Relaxed structures: Fm-3m CaSe(100) on Fd-3m C(100)

2 cells of CaSe(100) on 5 of C(100), with [010] along [01-3]; the film is strained by −5.0% and −5.0% in the plane and +1.5% along its normal. The learned potential PET-MAD placed the film on the substrate, for up to three pairs of terminations. DFT then relaxed up to 6 Å on each side of the interface, with the rest of the substrate held and the rest of the film rigid, and the same atoms of each slab alone.

The interface (80 C, 14 Ca, 10 H and 14 Se atoms), relaxed in r2SCAN+rVV10:
118
Lattice="2.5165 5.0329 0 -5.0329 2.5165 0 0 0 48" pbc="T T F"
H -0.246 1.26 6.538
H -2.762 3.776 6.538
H -0.246 3.776 6.538
H -2.762 6.292 6.538
H -0.246 6.293 6.538
H -1.362 1.256 7.303
H -3.878 3.772 7.303
H -1.362 3.772 7.303
H 1.154 3.772 7.303
H -1.362 6.288 7.303
C -2.368 1.259 7.555
C 0.148 1.259 7.555
C -2.368 3.776 7.555
C 0.148 3.776 7.555
C -2.368 6.292 7.555
C -2.522 2.517 8.39
C -0.005 2.517 8.39
C -2.522 5.034 8.39
C -0.005 5.033 8.39
C 2.511 5.034 8.39
C -3.776 2.517 9.289
C -1.26 2.517 9.289
C 1.256 2.517 9.289
C -1.26 5.033 9.289
C 1.256 5.033 9.289
C -1.258 1.258 10.172
C -3.774 3.774 10.172
C -1.258 3.775 10.172
C 1.259 3.775 10.172
C -1.258 6.291 10.172
C -2.517 1.258 11.06
C 0 1.258 11.06
C -2.517 3.774 11.06
C 0 3.774 11.06
C -2.517 6.291 11.06
C 0 0 11.946
C -2.517 2.517 11.946
C 0 2.517 11.946
C -2.517 5.033 11.946
C 0 5.033 11.946
C -3.775 2.517 12.835
C -1.258 2.517 12.835
C 1.258 2.517 12.835
C -1.258 5.033 12.835
C 1.258 5.033 12.835
C -1.258 1.258 13.725
C -3.775 3.775 13.725
C -1.258 3.775 13.725
C 1.258 3.775 13.725
C -1.258 6.291 13.725
C -2.516 1.258 14.615
C 0 1.258 14.615
C -2.517 3.775 14.615
C 0 3.775 14.615
C -2.517 6.291 14.615
C 0 0 15.505
C -2.517 2.517 15.505
C 0 2.517 15.505
C -2.517 5.033 15.505
C 0 5.033 15.505
C -3.775 2.517 16.394
C -1.258 2.517 16.394
C 1.258 2.517 16.394
C -1.258 5.033 16.394
C 1.258 5.033 16.394
C -1.258 1.261 17.275
C -3.768 3.764 17.291
C -1.266 3.787 17.29
C 1.258 3.772 17.275
C -1.256 6.29 17.291
C 0.001 1.231 18.142
C -0.003 3.803 18.141
C -2.511 1.301 18.188
C -2.515 3.776 18.234
C -2.518 6.246 18.182
C -0.004 2.521 18.944
C 0.002 5.125 19.045
C -2.528 7.451 19.04
C -2.502 2.544 19.162
C -2.527 5.009 19.163
C -3.818 2.477 20.04
C -1.157 2.53 19.972
C 1.167 2.506 19.975
C 1.257 5.023 19.956
C -1.204 5.067 20.056
C -0.715 1.244 20.636
C 0.725 3.773 20.638
C -4.354 3.759 20.655
C -0.705 3.783 20.735
C -1.396 6.296 20.929
Se -0.23 6.334 22.601
Ca 2.269 4.924 22.977
Ca -1.445 3.773 23.283
Se 1.041 2.43 23.615
Se 2.24 4.988 26.345
Ca 1.003 2.461 26.416
Se -1.509 3.722 26.362
Ca -0.275 6.25 26.483
Se 0.997 2.468 29.403
Ca -1.52 3.726 29.403
Ca 2.255 4.984 29.403
Se -0.262 6.243 29.403
Ca 0.997 2.468 32.406
Se -1.52 3.726 32.406
Se 2.255 4.984 32.406
Ca -0.262 6.243 32.406
Se 0.997 2.468 35.409
Ca -1.52 3.726 35.409
Ca 2.255 4.984 35.409
Se -0.262 6.243 35.409
Ca 0.999 2.467 38.426
Se -1.518 3.725 38.385
Se 2.256 4.984 38.385
Ca -0.259 6.242 38.426
Ca -1.516 3.725 41.323
Ca 2.259 4.983 41.323
Se 1.001 2.466 41.462
Se -0.257 6.241 41.462

The strained slab of Fm-3m CaSe(100) alone (14 Ca and 14 Se atoms), relaxed in r2SCAN+rVV10:
28
Lattice="2.5165 5.0329 0 -5.0329 2.5165 0 0 0 32" pbc="T T F"
Se 1.022 2.467 6.947
Se -0.237 6.241 6.947
Ca -1.495 3.725 7.085
Ca 2.279 4.983 7.085
Ca 1.019 2.467 9.973
Se -1.497 3.726 10.02
Se 2.277 4.984 10.02
Ca -0.239 6.242 9.973
Se 1.02 2.47 12.993
Ca -1.497 3.728 12.993
Ca 2.278 4.986 12.993
Se -0.239 6.244 12.993
Ca 1.02 2.47 15.996
Se -1.497 3.728 15.996
Se 2.278 4.986 15.996
Ca -0.239 6.244 15.996
Se 1.02 2.47 18.999
Ca -1.497 3.728 18.999
Ca 2.278 4.986 18.999
Se -0.239 6.244 18.999
Ca 1.022 2.469 22.017
Se -1.495 3.727 21.975
Se 2.279 4.986 21.975
Ca -0.237 6.243 22.017
Ca -1.493 3.726 24.913
Ca 2.282 4.985 24.913
Se 1.024 2.468 25.053
Se -0.234 6.243 25.053
